Relaxed structures: Im-3m Nb(110) on Fm-3m YN(100)

6 cells of Nb(110) on 4 of YN(100), with [1-10] along [001]; the film is strained by +4.9% and −1.1% in the plane and −2.8% along its normal. The learned potential PET-MAD placed the film on the substrate, for up to three pairs of terminations. DFT then relaxed up to 6 Å on each side of the interface, with the rest of the substrate held and the rest of the film rigid, and the same atoms of each slab alone.

The interface (N40Nb30Y40), relaxed in r2SCAN+rVV10:
110
Lattice="3.4554 3.4554 0 -6.9108 6.9108 0 0 0 48" pbc="T T F"
N -0.005 3.452 7.29
N 3.451 3.452 7.29
Y -1.728 5.181 7.253
Y 1.728 5.181 7.253
N -3.46 6.907 7.29
N -0.005 6.907 7.29
Y -5.183 8.636 7.253
Y -1.728 8.636 7.253
N 1.723 1.727 9.617
Y -3.452 3.456 9.635
Y 0.003 3.456 9.635
N -1.733 5.182 9.617
N 1.723 5.182 9.617
Y -6.907 6.911 9.635
Y -3.452 6.911 9.635
N -1.733 8.638 9.617
N 0 0 12.088
Y -1.728 1.728 12.088
Y 1.728 1.728 12.088
N -3.455 3.455 12.088
N 0 3.455 12.088
Y -5.183 5.183 12.088
Y -1.728 5.183 12.088
N -3.455 6.911 12.088
Y 0 0 14.531
N -1.728 1.728 14.531
N 1.728 1.728 14.531
Y -3.455 3.455 14.531
Y 0 3.455 14.531
N -5.183 5.183 14.531
N -1.728 5.183 14.531
Y -3.455 6.911 14.531
N 0 0 16.974
Y -1.728 1.728 16.974
Y 1.728 1.728 16.974
N -3.455 3.455 16.974
N 0 3.455 16.974
Y -5.183 5.183 16.974
Y -1.728 5.183 16.974
N -3.455 6.911 16.974
Y 0 0 19.418
N -1.728 1.728 19.418
N 1.728 1.728 19.418
Y -3.455 3.455 19.418
Y 0 3.455 19.418
N -5.183 5.183 19.418
N -1.728 5.183 19.418
Y -3.455 6.911 19.418
N 0 0 21.861
Y -1.728 1.728 21.861
Y 1.728 1.728 21.861
N -3.455 3.455 21.861
N 0 3.455 21.861
Y -5.183 5.183 21.861
Y -1.728 5.183 21.861
N -3.455 6.911 21.861
Y 0 0 24.304
N -1.728 1.728 24.304
N 1.728 1.728 24.304
Y -3.455 3.455 24.304
Y 0 3.455 24.304
N -5.183 5.183 24.304
N -1.728 5.183 24.304
Y -3.455 6.911 24.304
Y -1.717 1.717 26.704
N -3.452 3.452 26.715
N -0.004 3.459 26.715
Y -1.738 5.194 26.704
Y -5.186 5.186 26.752
N -6.901 6.901 26.799
N -3.465 6.92 26.799
Y -5.18 8.635 26.752
Y -3.421 3.421 29.042
Y -0.034 3.49 29.042
N -1.744 1.743 29.189
N -1.712 5.167 29.189
Y -6.897 6.897 29.208
Y -3.469 6.925 29.208
N 1.637 1.819 29.262
N -5.092 5.092 29.262
Nb -1.599 5.053 31.303
Nb 1.599 5.311 31.302
Nb 1.216 2.241 31.35
Nb -4.669 4.67 31.35
Nb -6.607 6.611 32.205
Nb -3.754 7.214 32.205
Nb -3.138 3.138 33.74
Nb -0.316 3.771 33.74
Nb -0.96 0.96 34.014
Nb -2.494 5.95 34.014
Nb -5.399 5.401 34.156
Nb -4.965 8.421 34.157
Nb -2.015 2.015 36.247
Nb 0.865 2.591 36.247
Nb -4.318 4.319 36.247
Nb -1.439 4.895 36.247
Nb -6.622 6.623 36.247
Nb -3.742 7.199 36.247
Nb -0.861 0.866 38.533
Nb -3.165 3.169 38.533
Nb -0.285 3.745 38.533
Nb -5.468 5.473 38.533
Nb -2.589 6.049 38.533
Nb -4.892 8.352 38.533
Nb -2.012 2.019 40.698
Nb 0.868 2.595 40.698
Nb -4.316 4.323 40.698
Nb -1.436 4.899 40.698
Nb -6.619 6.626 40.698
Nb -3.74 7.202 40.698

The strained slab of Im-3m Nb(110) alone (Nb30), relaxed in r2SCAN+rVV10:
30
Lattice="3.4554 3.4554 0 -6.9108 6.9108 0 0 0 22.4" pbc="T T F"
Nb 0.864 2.591 6.759
Nb -1.441 4.893 6.759
Nb 1.433 5.464 6.759
Nb -3.745 7.197 6.76
Nb -0.87 7.767 6.759
Nb -3.173 10.071 6.759
Nb -0.289 3.738 8.939
Nb 2.59 4.314 8.939
Nb -2.593 6.042 8.939
Nb 0.286 6.617 8.939
Nb -4.897 8.346 8.939
Nb -2.018 8.921 8.939
Nb 0.864 2.584 11.204
Nb -1.44 4.888 11.204
Nb 1.44 5.464 11.204
Nb -3.743 7.192 11.204
Nb -0.864 7.768 11.204
Nb -3.167 10.071 11.204
Nb -0.286 3.738 13.491
Nb 2.593 4.314 13.491
Nb -2.59 6.042 13.491
Nb 0.29 6.618 13.491
Nb -4.893 8.345 13.491
Nb -2.014 8.921 13.491
Nb 0.866 2.588 15.656
Nb -1.437 4.892 15.656
Nb 1.442 5.468 15.656
Nb -3.741 7.195 15.656
Nb -0.861 7.771 15.656
Nb -3.165 10.075 15.656
